Relaxed point defects in ScSbSi2Se6 (R3)

Each is one defect in a periodic cell, named by the atoms that it adds and removes. Nearby atoms may have rearranged, and its site needn't be the most stable one. Unless it was free, the lattice is the bulk crystal's, which may come from another functional.

Sc in place of one Si atom (Sb5Sc6Se30Si9, charge +3), relaxed in r2SCAN+rVV10:
50
Lattice="0 -7.6391 -6.7085 9.9235 -5.7293 0 -3.3078 -9.5488 6.7085" pbc="T T T"
Sb 6.747 -11.444 -6.549
Sc 3.314 -9.441 -6.542
Si -0.053 -7.629 -5.46
Se 5.415 -13.518 -4.946
Se 8.685 -15.24 -4.835
Se 8.9 -11.412 -4.762
Se 5.466 -9.547 -4.763
Se 2.171 -7.646 -4.829
Se 2.375 -11.199 -4.745
Sc 3.416 -5.906 -3.101
Se 7.625 -13.371 -1.821
Se 1.228 -13.308 -1.774
Se 4.649 -7.763 -1.847
Se 4.402 -11.577 -1.709
Se 0.905 -9.579 -1.701
Se 7.77 -9.553 -1.66
Se 7.686 -17.372 -1.647
Se 4.295 -15.261 -1.613
Se 1.083 -6.006 -1.56
Se 4.115 -4.01 -1.232
Si 6.643 -11.463 -1.056
Si 3.303 -17.206 -0.965
Si -0.043 -11.529 -1.015
Sb 0.027 -15.278 -0.28
Sb 3.379 -9.608 -0.174
Sc -0.361 -7.781 -0.019
Sc 6.585 -7.662 -0.043
Sc 6.641 -19.108 0.149
Sb 6.543 -15.339 0.125
Sc 3.316 -13.357 0.141
Sb -0.068 -3.748 0.207
Se 2.144 -6.84 0.416
Si 3.581 -5.032 0.785
Si 6.588 -11.469 1.208
Si 3.319 -17.253 1.313
Si 0.075 -11.488 1.264
Se 5.573 -9.493 1.754
Se -1.142 -5.879 1.82
Se 5.539 -17.303 1.902
Se 2.291 -15.266 1.926
Se -1.087 -13.396 1.925
Se 5.413 -13.323 1.873
Se 2.262 -11.561 1.85
Se -0.967 -9.553 1.929
Se 1.153 -9.727 4.917
Se 4.454 -15.355 5.012
Se -2.315 -7.581 4.991
Se -2.097 -11.397 5.121
Se 4.514 -11.419 5.105
Si 6.634 -15.282 5.684

Sc in place of one Si atom (Sb5Sc6Se30Si9, charge -1), loosely relaxed in r2SCAN+rVV10:
50
Lattice="0 -7.6391 -6.7085 9.9235 -5.7293 0 -3.3078 -9.5488 6.7085" pbc="T T T"
Sb 6.658 -11.495 -6.642
Sc 3.395 -9.553 -6.598
Se 8.631 -15.534 -4.876
Se 5.46 -13.522 -4.936
Se 2.362 -11.422 -4.874
Se 8.787 -11.155 -4.897
Se 2.496 -7.681 -4.938
Se 5.542 -9.436 -4.846
Sc 0.025 -7.617 -4.107
Se 1.167 -13.276 -1.865
Se 7.86 -13.24 -1.926
Se 4.453 -11.566 -1.858
Se 0.909 -9.478 -1.886
Se 1.118 -5.907 -1.885
Se 7.643 -17.367 -1.826
Se 4.28 -15.284 -1.797
Se 4.577 -7.546 -1.777
Se 7.676 -9.426 -1.739
Si -0.073 -11.475 -1.253
Si 6.665 -11.4 -1.237
Si 3.324 -5.729 -1.201
Si 3.268 -17.225 -1.109
Sc 3.278 -13.381 -0.08
Sb 3.368 -9.551 -0.082
Sc -0.023 -7.629 -0.055
Sb -0.051 -15.276 0.04
Sb 6.566 -15.326 -0.029
Sc 6.607 -19.104 0.055
Sc 6.626 -7.663 0.067
Sb 0.028 -3.725 0.123
Si 6.606 -11.539 1.033
Si -0.009 -11.436 1.022
Si 3.282 -5.741 1.077
Si 3.313 -17.119 1.156
Se 2.186 -11.555 1.648
Se 5.559 -17.144 1.731
Se 5.375 -13.335 1.699
Se 5.497 -9.612 1.693
Se -1.01 -9.506 1.719
Se 2.102 -7.603 1.709
Se 2.392 -15.144 1.798
Se -1.175 -13.252 1.782
Se -1.189 -5.977 1.773
Se 1.002 -13.32 4.941
Se 4.48 -11.424 4.983
Se 1.075 -9.697 4.954
Se 4.576 -15.388 5.306
Se -2.364 -7.744 5.281
Se -2.182 -11.278 5.363
Si 6.623 -15.255 6.574

Sc in place of one Si atom (Sb5Sc6Se30Si9, charge -3), loosely relaxed in r2SCAN+rVV10:
50
Lattice="0 -7.6391 -6.7085 9.9235 -5.7293 0 -3.3078 -9.5488 6.7085" pbc="T T T"
Se 5.64 -9.462 -4.951
Se 2.56 -7.759 -4.971
Se 8.637 -15.572 -4.893
Se 2.372 -11.428 -4.92
Se 5.394 -13.601 -4.849
Se 9.016 -11.153 -4.601
Sc 0.083 -7.705 -4.183
Se 7.849 -13.216 -1.951
Se 1.138 -13.259 -1.879
Se 4.444 -11.515 -1.872
Se 0.87 -9.479 -1.893
Se 1.144 -5.969 -1.855
Se 7.588 -17.382 -1.843
Se 4.218 -15.132 -1.811
Se 4.562 -7.572 -1.769
Se 7.655 -9.387 -1.727
Si 3.255 -17.153 -1.274
Si -0.12 -11.476 -1.279
Si 6.66 -11.38 -1.26
Si 3.343 -5.728 -1.161
Sc 6.38 -19.202 -0.061
Sb 6.535 -15.33 -0.119
Sc 3.242 -13.322 -0.08
Sb 3.349 -9.523 -0.076
Sc -0.046 -7.635 -0.067
Sc 0.188 -19.182 0.01
Sb -0.086 -15.314 0.034
Sc 6.607 -7.552 0.075
Sb 0.033 -3.769 0.093
Sb 3.915 -20.847 0.166
Si 3.304 -17.12 1.009
Si -0.079 -11.469 0.995
Si 6.582 -11.532 1.005
Si 3.303 -5.794 1.119
Se 5.524 -17.153 1.63
Se 5.499 -9.572 1.623
Se 2.391 -15.163 1.73
Se -1.282 -13.272 1.684
Se 5.344 -13.313 1.679
Se 2.106 -11.554 1.655
Se -1.095 -9.532 1.666
Se 2.01 -7.631 1.698
Se -1.217 -5.974 1.766
Se 4.403 -11.177 4.547
Se 1.034 -13.379 4.924
Se 1.022 -9.646 4.9
Se 4.653 -15.421 5.22
Se -2.353 -7.798 5.208
Se -2.136 -11.364 5.305
Si -3.259 -9.609 6.449

Sc in place of one Se atom (Sb5Sc6Se29Si10, charge +1), relaxed in r2SCAN+rVV10:
50
Lattice="0 -7.6391 -6.7085 9.9235 -5.7293 0 -3.3078 -9.5488 6.7085" pbc="T T T"
Sc 3.415 -9.572 -6.511
Si 0.052 -7.741 -5.902
Se 8.953 -11.511 -5.146
Se 5.525 -13.46 -4.999
Se 2.194 -7.725 -5.026
Se 8.806 -15.204 -4.946
Se 5.499 -9.522 -4.823
Se 2.466 -11.349 -4.743
Se 1.068 -5.721 -1.904
Se 7.729 -17.269 -1.758
Se 1.209 -13.218 -1.76
Se 4.439 -7.508 -1.755
Se 4.317 -15.206 -1.708
Se 7.807 -13.305 -1.738
Se 4.444 -11.522 -1.738
Se 7.702 -9.476 -1.736
Se 0.972 -9.429 -1.652
Si 3.255 -5.627 -1.177
Si 6.641 -11.452 -1.078
Si -0.013 -11.42 -1.076
Si 3.357 -17.152 -1.028
Sc 6.66 -19.168 -0.114
Sb 0.006 -15.349 -0.066
Sb 6.67 -15.169 0.031
Sc 3.276 -13.346 0.022
Sb 3.296 -9.502 0.045
Sc 6.613 -7.623 -0.022
Sc -0.039 -7.498 0.107
Sb 0.308 -3.635 0.31
Si 3.316 -5.686 1.106
Si -0.013 -11.372 1.197
Si 6.637 -11.445 1.198
Si 3.285 -17.177 1.251
Se 5.549 -17.368 1.76
Se 2.289 -15.223 1.836
Se 5.364 -13.283 1.762
Se 2.184 -11.53 1.81
Se 5.64 -9.459 1.777
Se -0.992 -9.413 1.845
Se 2.124 -7.503 1.798
Se -1.269 -13.183 1.928
Se -1.222 -6.002 1.974
Sc -3.01 -12.556 4.01
Se 4.374 -15.385 4.932
Se 0.888 -13.185 4.942
Se 4.497 -11.343 4.93
Se -2.239 -7.723 4.931
Se 1.101 -9.625 5.038
Si 6.712 -15.61 5.219
Sb 3.354 -13.402 6.64

Sc in place of one Se atom (Sb5Sc6Se29Si10, charge +3), relaxed in r2SCAN+rVV10:
50
Lattice="0 -7.6391 -6.7085 9.9235 -5.7293 0 -3.3078 -9.5488 6.7085" pbc="T T T"
Sc 3.499 -9.56 -6.192
Si 0.012 -7.779 -5.81
Se 8.842 -11.542 -5.144
Se 5.448 -13.465 -4.957
Se 8.664 -15.211 -4.92
Se 2.13 -7.706 -4.905
Se 2.249 -11.425 -4.687
Se 5.62 -9.512 -4.62
Se 7.752 -17.32 -1.778
Se 4.397 -11.569 -1.768
Se 4.4 -7.327 -1.783
Se 0.892 -5.865 -1.779
Se 1.248 -13.313 -1.701
Se 7.757 -13.315 -1.745
Se 0.959 -9.5 -1.708
Se 7.644 -9.483 -1.683
Se 4.393 -15.271 -1.642
Si 0.004 -11.481 -1.092
Si 6.579 -11.444 -1.123
Si 3.062 -5.565 -1.132
Si 3.437 -17.237 -0.916
Sc 6.671 -19.156 -0.105
Sb 0.122 -15.39 -0.068
Sb 6.625 -15.217 -0.029
Sb 3.311 -9.463 -0.029
Sc 0.018 -7.602 -0.024
Sc 6.523 -7.591 -0.011
Sb 6.706 -3.917 -0.029
Sc 3.368 -13.34 0.078
Sb -0.098 -3.761 0.167
Si 6.585 -11.368 1.138
Si 3.236 -5.65 1.149
Si 0.13 -11.512 1.18
Si 3.363 -17.18 1.37
Se -1.069 -5.684 1.729
Se 5.672 -17.366 1.806
Se -1.144 -13.395 1.762
Se 5.535 -13.284 1.827
Se 2.304 -11.519 1.808
Se 5.575 -9.437 1.803
Se 2.091 -7.559 1.76
Se 2.378 -15.196 1.883
Se -0.949 -9.694 2.115
Sc -1.997 -11.654 3.526
Se 4.419 -15.351 4.948
Se 0.241 -12.917 4.954
Se 4.541 -11.404 4.966
Se -2.181 -7.669 4.958
Se 1.199 -9.728 5.158
Si 6.736 -15.487 5.308

Sc in place of one Se atom (Sb5Sc6Se29Si10, charge -1), loosely relaxed in r2SCAN+rVV10:
50
Lattice="0 -7.6391 -6.7085 9.9235 -5.7293 0 -3.3078 -9.5488 6.7085" pbc="T T T"
Sb 6.837 -11.353 -6.345
Si 0 -7.352 -5.19
Se 2.317 -7.834 -4.962
Se 8.737 -15.155 -4.922
Se 5.332 -13.529 -4.93
Se 2.248 -11.43 -4.914
Se 5.342 -9.501 -4.746
Sc 8.966 -10.841 -3.736
Se 7.778 -12.871 -2.472
Se 7.888 -17.189 -2.123
Se 1.226 -13.4 -1.776
Se 4.289 -11.601 -1.789
Se 1.019 -9.563 -1.787
Se 0.95 -5.93 -1.787
Se 4.373 -15.316 -1.734
Se 7.509 -9.437 -1.695
Se 4.442 -7.545 -1.737
Si 6.494 -11.454 -1.253
Si 3.216 -5.65 -1.261
Si 0.05 -11.547 -1.197
Si 3.408 -17.225 -0.97
Sc 6.741 -18.624 -0.231
Sc -0.336 -7.793 -0.206
Sb 6.953 -15.324 -0.019
Sc 3.35 -13.499 -0.01
Sb 3.244 -9.532 -0.002
Sc 3.395 -2.032 -0.014
Sb 0.031 -15.419 0.081
Sc 6.552 -7.546 0.067
Sb -0.011 -3.668 0.155
Si 6.589 -11.59 1.028
Si 3.171 -5.759 1.012
Si -0.016 -11.543 1.097
Si 3.352 -17.318 1.32
Se 1.944 -7.597 1.612
Se -1.157 -5.964 1.649
Se -1.295 -13.378 1.715
Se 5.473 -13.442 1.748
Se 2.18 -11.672 1.713
Se 5.619 -9.6 1.701
Se 2.443 -15.298 1.886
Se -0.919 -9.599 1.862
Se 5.477 -17.82 2.067
Se 0.774 -13.296 4.729
Se 4.54 -11.438 5.033
Se 1.2 -9.717 5.041
Se 4.428 -15.262 5.148
Se -2.253 -7.53 5.13
Se -2.165 -11.253 5.174
Si 6.578 -15.136 5.937

Sc in place of one Se atom (Sb5Sc6Se29Si10, charge -3), loosely relaxed in r2SCAN+rVV10:
50
Lattice="0 -7.6391 -6.7085 9.9235 -5.7293 0 -3.3078 -9.5488 6.7085" pbc="T T T"
Sb 6.916 -11.404 -6.376
Si 0.046 -6.795 -5.356
Se 8.656 -15.287 -5.003
Se 2.283 -7.729 -5.031
Se 5.325 -13.534 -4.916
Se 2.253 -11.415 -4.917
Se 5.36 -9.532 -4.777
Sc 8.942 -10.811 -3.771
Se 7.784 -12.872 -2.463
Se 0.957 -5.969 -1.863
Se 7.773 -17.324 -1.773
Se 1.251 -13.33 -1.782
Se 4.32 -11.605 -1.779
Se 0.916 -9.536 -1.819
Se 4.437 -7.518 -1.759
Se 4.361 -15.307 -1.725
Se 7.487 -9.422 -1.685
Si 3.175 -5.654 -1.271
Si 6.527 -11.467 -1.23
Si 0.015 -11.531 -1.148
Si 3.432 -17.234 -0.994
Sc -0.351 -7.751 -0.199
Sc 6.708 -19.223 -0.089
Sc 3.354 -13.492 -0.032
Sb 3.229 -9.51 -0.047
Sc 3.333 -1.985 -0.006
Sb 0.042 -15.432 0.061
Sc 6.578 -7.568 0.098
Sb 7.018 -15.17 0.21
Sb -0.131 -3.681 0.231
Si 3.188 -5.735 1.004
Si 0.056 -11.555 1.133
Si 6.564 -11.546 1.054
Si 3.371 -17.349 1.286
Se 1.948 -7.569 1.593
Se -1.19 -13.39 1.745
Se 2.263 -11.632 1.71
Se 5.516 -9.584 1.683
Se -1.195 -5.945 1.712
Se 2.458 -15.314 1.843
Se 5.451 -13.373 1.806
Se -0.822 -9.59 1.919
Se 5.511 -17.804 1.961
Se 0.759 -13.284 4.772
Se -2.167 -7.672 4.878
Se 4.526 -11.474 5.019
Se 1.231 -9.744 5.027
Se 4.443 -15.281 5.098
Se -2.2 -11.302 5.177
Si 6.597 -15.143 5.885

Sc in place of one Se atom (Sb5Sc6Se29Si10, charge +2, atomic moments summing to 0.6 μB), relaxed in r2SCAN+rVV10:
50
Lattice="0 -7.6391 -6.7085 9.9235 -5.7293 0 -3.3078 -9.5488 6.7085" pbc="T T T"
Sc 3.473 -9.563 -6.437
Si 0.056 -7.741 -5.882
Se 8.953 -11.518 -5.14
Se 5.499 -13.439 -4.992
Se 2.186 -7.746 -4.992
Se 8.755 -15.184 -4.911
Se 5.535 -9.526 -4.784
Se 2.378 -11.386 -4.738
Se 1.046 -5.731 -1.877
Se 7.738 -17.29 -1.767
Se 7.802 -13.314 -1.763
Se 4.425 -11.542 -1.768
Se 4.427 -7.487 -1.772
Se 4.312 -15.209 -1.703
Se 1.217 -13.258 -1.72
Se 0.992 -9.479 -1.695
Se 7.672 -9.471 -1.742
Si 3.247 -5.613 -1.168
Si 6.617 -11.464 -1.131
Si -0.01 -11.45 -1.064
Si 3.364 -17.158 -1.012
Sc 6.672 -19.173 -0.113
Sb 0.023 -15.35 -0.041
Sb 6.675 -15.179 0.004
Sc 3.308 -13.341 0.049
Sb 3.296 -9.508 0.034
Sc 0.006 -7.582 0.017
Sc 6.572 -7.582 -0.033
Sb 0.156 -3.655 0.364
Si 6.626 -11.39 1.141
Si 3.291 -5.7 1.109
Si -0.003 -11.356 1.21
Si 3.301 -17.171 1.268
Se 5.566 -17.369 1.761
Se 5.457 -13.257 1.783
Se 2.197 -11.515 1.821
Se -0.992 -9.386 1.822
Se 5.637 -9.433 1.77
Se 2.112 -7.535 1.782
Se -1.125 -5.831 1.825
Se 2.32 -15.209 1.856
Se -1.262 -13.168 1.943
Sc -3.051 -12.623 3.994
Se 4.401 -15.379 4.922
Se 4.508 -11.345 4.937
Se -2.219 -7.746 4.913
Se 0.85 -13.153 4.968
Se 1.102 -9.634 5.077
Si 6.727 -15.622 5.237
Sb 3.364 -13.398 6.628

Sc in place of one Se atom (Sb5Sc6Se29Si10, charge -2, atomic moments summing to 0.6 μB), loosely relaxed in r2SCAN+rVV10:
50
Lattice="0 -7.6391 -6.7085 9.9235 -5.7293 0 -3.3078 -9.5488 6.7085" pbc="T T T"
Sb 6.856 -11.359 -6.387
Si -0.019 -7.316 -5.257
Se 8.734 -15.18 -4.959
Se 2.299 -7.854 -4.996
Se 5.344 -13.541 -4.933
Se 2.267 -11.431 -4.927
Se 5.361 -9.508 -4.775
Sc 9.019 -10.835 -3.865
Se 7.81 -12.856 -2.493
Se 7.783 -17.264 -1.883
Se 4.317 -11.599 -1.781
Se 0.957 -9.57 -1.769
Se 4.444 -7.543 -1.761
Se 0.956 -5.938 -1.815
Se 4.353 -15.288 -1.721
Se 1.21 -13.368 -1.738
Se 7.534 -9.431 -1.716
Si 6.535 -11.457 -1.255
Si 3.21 -5.655 -1.275
Si -0.01 -11.544 -1.127
Si 3.401 -17.205 -0.989
Sc -0.35 -7.762 -0.187
Sc 6.652 -18.985 -0.144
Sc 3.344 -13.48 -0.015
Sb 3.236 -9.523 -0.014
Sc 6.568 -7.542 0.039
Sc 3.4 -2.041 -0.035
Sb 0.017 -15.42 0.096
Sb -0.025 -3.695 0.144
Sb 6.967 -15.147 0.191
Si 6.605 -11.533 1.033
Si 3.198 -5.756 1
Si 0.002 -11.542 1.16
Si 3.355 -17.311 1.295
Se 1.956 -7.582 1.609
Se -1.298 -13.388 1.741
Se 2.22 -11.637 1.73
Se 5.612 -9.544 1.68
Se -1.154 -5.923 1.697
Se 5.463 -13.341 1.805
Se 2.436 -15.289 1.871
Se -0.874 -9.57 1.936
Se 5.483 -17.771 2.004
Se 0.783 -13.305 4.712
Se 4.489 -11.437 4.988
Se 1.191 -9.707 5.039
Se -2.213 -7.626 5.028
Se 4.441 -15.274 5.093
Se -2.164 -11.317 5.14
Si 6.595 -15.186 5.879

Sc in place of one Se atom (Sb5Sc6Se29Si10, charge -4, atomic moments summing to 0.6 μB), loosely relaxed in r2SCAN+rVV10:
50
Lattice="0 -7.6391 -6.7085 9.9235 -5.7293 0 -3.3078 -9.5488 6.7085" pbc="T T T"
Sb 6.92 -11.407 -6.366
Si 0.054 -6.78 -5.363
Se 8.635 -15.274 -4.978
Se 2.285 -7.726 -5.03
Se 5.325 -13.538 -4.925
Se 2.282 -11.422 -4.904
Se 5.363 -9.521 -4.781
Sc 8.919 -10.819 -3.777
Se 7.76 -12.89 -2.489
Se 0.94 -5.947 -1.868
Se 7.756 -17.359 -1.784
Se 1.237 -13.327 -1.767
Se 4.316 -11.612 -1.79
Se 0.932 -9.537 -1.812
Se 4.43 -7.52 -1.762
Se 4.362 -15.303 -1.721
Se 7.51 -9.444 -1.674
Si 3.155 -5.657 -1.277
Si -0.003 -11.516 -1.154
Si 6.526 -11.487 -1.241
Si 3.441 -17.23 -0.995
Sc -0.398 -7.759 -0.204
Sc 6.714 -19.235 -0.093
Sc 3.353 -13.476 -0.029
Sb 3.231 -9.515 -0.045
Sc 3.339 -1.991 0
Sb 0.046 -15.429 0.052
Sc 6.588 -7.577 0.086
Sb 7.082 -15.118 0.202
Sb -0.149 -3.678 0.293
Si 6.563 -11.575 1.046
Si 3.193 -5.745 1
Si 0.05 -11.535 1.13
Si 3.38 -17.34 1.286
Se 1.96 -7.579 1.59
Se -1.177 -13.39 1.734
Se 2.258 -11.623 1.709
Se 5.528 -9.589 1.662
Se -1.192 -5.936 1.708
Se 2.45 -15.313 1.842
Se 5.402 -13.354 1.829
Se 5.522 -17.805 1.959
Se -0.827 -9.585 1.956
Se 0.757 -13.291 4.771
Se -2.164 -7.671 4.865
Se 4.521 -11.475 5.017
Se 1.239 -9.756 5.028
Se 4.459 -15.276 5.095
Se -2.189 -11.3 5.186
Si 6.613 -15.144 5.881

Sb in place of one Sc atom (Sb6Sc4Se30Si10, charge +2), relaxed in r2SCAN+rVV10:
50
Lattice="0 -7.6391 -6.7085 9.9235 -5.7293 0 -3.3078 -9.5488 6.7085" pbc="T T T"
Sb 6.639 -11.448 -6.676
Sc 3.348 -9.556 -6.688
Si 0.016 -7.63 -5.556
Se 8.748 -15.243 -4.934
Se 5.492 -13.47 -4.932
Se 2.317 -11.386 -4.913
Se 8.944 -11.407 -4.892
Se 5.46 -9.483 -4.896
Se 2.213 -7.759 -4.94
Se 7.709 -17.312 -1.775
Se 7.743 -13.295 -1.85
Se 1.033 -9.527 -1.826
Se 4.482 -7.597 -1.75
Se 1.11 -5.796 -1.839
Se 4.329 -15.241 -1.737
Se 1.197 -13.28 -1.722
Se 4.417 -11.516 -1.708
Se 7.655 -9.476 -1.733
Si 3.295 -17.203 -1.117
Si -0.017 -11.434 -1.128
Si 6.647 -11.427 -1.127
Si 3.294 -5.748 -1.126
Sc 6.634 -19.117 0.004
Sb 0.008 -15.288 0.034
Sb 6.571 -15.3 0.011
Sc 3.299 -13.383 0.042
Sb 3.331 -9.566 0.03
Sb -0.021 -7.635 0.015
Sc 6.606 -7.618 -0.004
Sb 0.027 -3.752 0.029
Si 3.3 -17.166 1.148
Si 6.619 -11.479 1.168
Si 0.005 -11.425 1.158
Si 3.278 -5.735 1.164
Se 5.527 -17.249 1.738
Se 2.302 -15.215 1.816
Se -1.161 -13.295 1.782
Se 5.436 -13.328 1.797
Se 2.208 -11.547 1.773
Se 5.559 -9.519 1.756
Se -1.052 -9.523 1.882
Se 2.142 -7.584 1.876
Se -1.131 -5.765 1.874
Se 4.397 -15.389 4.94
Se 1.097 -9.672 4.939
Se 1.028 -13.353 4.988
Se -2.138 -11.425 4.977
Se 4.504 -11.397 4.961
Se -2.288 -7.617 4.965
Si 6.593 -15.277 5.598

Sb in place of one Sc atom (Sb6Sc4Se30Si10, charge -2), relaxed in r2SCAN+rVV10:
50
Lattice="0 -7.6391 -6.7085 9.9235 -5.7293 0 -3.3078 -9.5488 6.7085" pbc="T T T"
Sc 3.329 -9.572 -6.631
Si -0.018 -7.64 -5.535
Se 5.476 -13.425 -5.004
Se 8.704 -15.199 -4.919
Se 2.255 -11.424 -4.912
Se 8.961 -11.369 -4.923
Se 5.471 -9.458 -4.92
Se 2.176 -7.793 -4.891
Se 7.508 -13.107 -2.234
Se 4.23 -15.245 -1.931
Se 1.102 -5.729 -1.873
Se 7.749 -17.305 -1.759
Se 4.294 -11.445 -1.751
Se 0.97 -9.604 -1.758
Se 7.597 -9.413 -1.771
Se 1.161 -13.357 -1.685
Se 4.446 -7.55 -1.716
Si 6.531 -11.363 -1.233
Si 3.363 -17.164 -1.132
Si 3.226 -5.715 -1.093
Si -0.022 -11.497 -1.037
Sb 6.904 -14.919 -0.217
Sc 3.393 -13.436 -0.1
Sb 3.327 -20.974 0.027
Sc 6.602 -7.598 -0.001
Sb 0.033 -3.911 -0.047
Sc 6.649 -19.03 0.05
Sb 0.045 -15.319 0.066
Sb 3.209 -9.492 0.11
Sb -0.391 -7.982 0.236
Si 3.426 -17.173 1.131
Si 6.611 -11.409 1.053
Si 3.241 -5.77 1.177
Si 0.062 -11.521 1.251
Se 5.513 -13.3 1.681
Se 2.307 -11.678 1.72
Se 5.593 -9.468 1.735
Se 5.59 -17.245 1.756
Se 2.379 -15.224 1.771
Se -1.125 -13.402 1.816
Se -1.196 -5.771 1.857
Se 2.227 -7.582 2.034
Se -0.834 -9.761 2.294
Se 4.431 -15.366 4.937
Se 1.02 -13.325 5.035
Se -2.11 -11.389 5.007
Se 4.551 -11.386 4.958
Se 1.144 -9.743 5.046
Se -2.288 -7.589 5.005
Si 6.62 -15.265 5.621

Sb in place of one Sc atom (Sb6Sc4Se30Si10, charge -4), loosely relaxed in r2SCAN+rVV10:
50
Lattice="0 -7.6391 -6.7085 9.9235 -5.7293 0 -3.3078 -9.5488 6.7085" pbc="T T T"
Sb 6.619 -11.492 -6.673
Si -0.003 -7.633 -6.139
Se 8.81 -15.154 -5.158
Se 8.988 -11.469 -5.125
Se 2.1 -7.779 -5.135
Se 5.484 -13.458 -4.945
Se 2.299 -11.431 -4.869
Se 5.428 -9.443 -4.868
Se 7.531 -13.098 -2.178
Se 4.184 -15.232 -1.849
Se 1.106 -5.885 -1.849
Se 7.74 -17.126 -1.697
Se 4.303 -11.468 -1.665
Se 0.971 -9.54 -1.703
Se 7.614 -9.449 -1.75
Se 4.378 -7.655 -1.685
Se -2.127 -14.94 -1.615
Se 1.185 -13.24 -1.648
Si 6.541 -11.37 -1.155
Si 3.326 -17.173 -1.067
Si 3.218 -5.775 -1.083
Si -0.021 -11.424 -0.971
Sb 6.877 -14.908 -0.125
Sc 3.35 -13.438 0.011
Sc 6.613 -7.603 -0.029
Sb 0.108 -3.927 -0.046
Sc 3.315 -1.986 0.022
Sc 6.656 -19.007 0.051
Sb -0.023 -15.277 0.053
Sb 3.194 -9.485 0.159
Sb -0.441 -7.946 0.347
Si 6.579 -11.412 1.142
Si 3.389 -17.184 1.198
Si 3.261 -5.779 1.197
Si 0.023 -11.526 1.324
Se 5.563 -17.234 1.805
Se 2.381 -15.231 1.84
Se 5.419 -13.248 1.8
Se 2.255 -11.68 1.817
Se 5.588 -9.448 1.78
Se -1.142 -13.429 1.867
Se -1.257 -5.803 1.976
Se 2.222 -7.569 2.079
Se -0.948 -9.808 2.38
Si 6.641 -15.257 4.903
Se 4.162 -15.334 5.01
Se 1.031 -13.42 5.014
Se 4.534 -11.369 4.991
Se 1.13 -9.753 5.035
Se -2.046 -11.702 5.058

Sb in place of one Sc atom (Sb6Sc4Se30Si10, charge -1, atomic moments summing to 0.5 μB), relaxed in r2SCAN+rVV10:
50
Lattice="0 -7.6391 -6.7085 9.9235 -5.7293 0 -3.3078 -9.5488 6.7085" pbc="T T T"
Sb 6.63 -11.44 -6.668
Sc 3.332 -9.563 -6.669
Si -0.006 -7.63 -5.547
Se 8.721 -15.198 -4.922
Se 5.482 -13.446 -4.947
Se 2.282 -11.401 -4.91
Se 8.952 -11.375 -4.918
Se 5.461 -9.459 -4.915
Se 2.19 -7.78 -4.917
Se 7.581 -13.176 -2.109
Se 7.74 -17.308 -1.756
Se 4.311 -15.244 -1.842
Se 1.013 -9.596 -1.779
Se 7.609 -9.435 -1.758
Se 1.095 -5.768 -1.833
Se 1.172 -13.337 -1.702
Se 4.331 -11.483 -1.745
Se 4.465 -7.557 -1.722
Si 6.566 -11.392 -1.198
Si 3.34 -17.182 -1.139
Si -0.01 -11.482 -1.054
Si 3.248 -5.726 -1.088
Sb 6.791 -15.094 -0.11
Sc 6.64 -19.065 0.029
Sb 0.029 -15.299 0.047
Sc 3.353 -13.406 -0.041
Sc 6.603 -7.609 0.012
Sb 0.019 -3.849 -0.01
Sb 3.263 -9.528 0.071
Sb -0.227 -7.819 0.127
Si 3.376 -17.171 1.124
Si 6.619 -11.425 1.083
Si 0.033 -11.505 1.229
Si 3.257 -5.75 1.182
Se 5.569 -17.234 1.724
Se 5.48 -13.3 1.721
Se 2.352 -15.224 1.781
Se -1.147 -13.389 1.807
Se 2.266 -11.638 1.752
Se 5.595 -9.484 1.756
Se -1.169 -5.741 1.859
Se 2.178 -7.577 1.971
Se -0.94 -9.701 2.152
Se 4.418 -15.375 4.945
Se 1.014 -13.338 5.014
Se -2.111 -11.387 4.983
Se 4.53 -11.398 4.956
Se 1.135 -9.712 4.97
Se -2.293 -7.592 4.991
Si 6.614 -15.269 5.608

Sb in place of one Si atom (Sb6Sc5Se30Si9, charge +1), relaxed in r2SCAN+rVV10:
50
Lattice="0 -7.6391 -6.7085 9.9235 -5.7293 0 -3.3078 -9.5488 6.7085" pbc="T T T"
Sb 6.631 -11.426 -6.574
Se 1.773 -7.759 -5.703
Se 5.292 -9.386 -4.964
Se 2.368 -11.35 -4.945
Se 8.734 -11.118 -4.884
Se 8.597 -15.544 -4.766
Se 5.534 -13.457 -4.849
Sb -0.219 -7.601 -3.807
Se 7.666 -17.308 -1.769
Se 4.352 -15.242 -1.751
Se 1.216 -13.223 -1.825
Se 4.425 -11.527 -1.765
Se 7.802 -13.264 -1.669
Se 0.986 -9.49 -1.68
Se 7.646 -9.438 -1.69
Se 4.591 -7.589 -1.709
Se 1.152 -5.873 -1.63
Si 3.303 -17.199 -1.188
Si -0.071 -11.445 -1.128
Si 6.613 -11.367 -1.111
Si 3.396 -5.76 -1.091
Sb 0.08 -15.151 -0.192
Sc 6.605 -19.118 -0.033
Sc 3.34 -13.366 -0.008
Sb 6.536 -15.343 0.11
Sb 3.371 -9.555 0.088
Sb 0.02 -3.785 0.11
Sc 0.021 -7.664 0.17
Sc 6.643 -7.653 0.162
Si 3.238 -17.146 1.072
Si -0.012 -11.48 1.138
Si 6.599 -11.492 1.158
Si 3.348 -5.701 1.176
Se 5.46 -17.249 1.734
Se 2.296 -15.179 1.736
Se -1.171 -13.376 1.717
Se 2.191 -11.599 1.74
Se 5.399 -13.329 1.816
Se 5.529 -9.568 1.847
Se -1.135 -5.851 1.818
Se -1.011 -9.556 1.857
Se 2.167 -7.546 1.865
Se 1.082 -13.418 4.85
Se -2.117 -11.5 4.835
Se 1.132 -9.663 4.795
Se -2.269 -7.586 4.907
Se 4.483 -11.434 4.951
Se 4.757 -15.401 5.425
Si -2.898 -9.592 5.796
Sc 0.06 -11.564 6.484
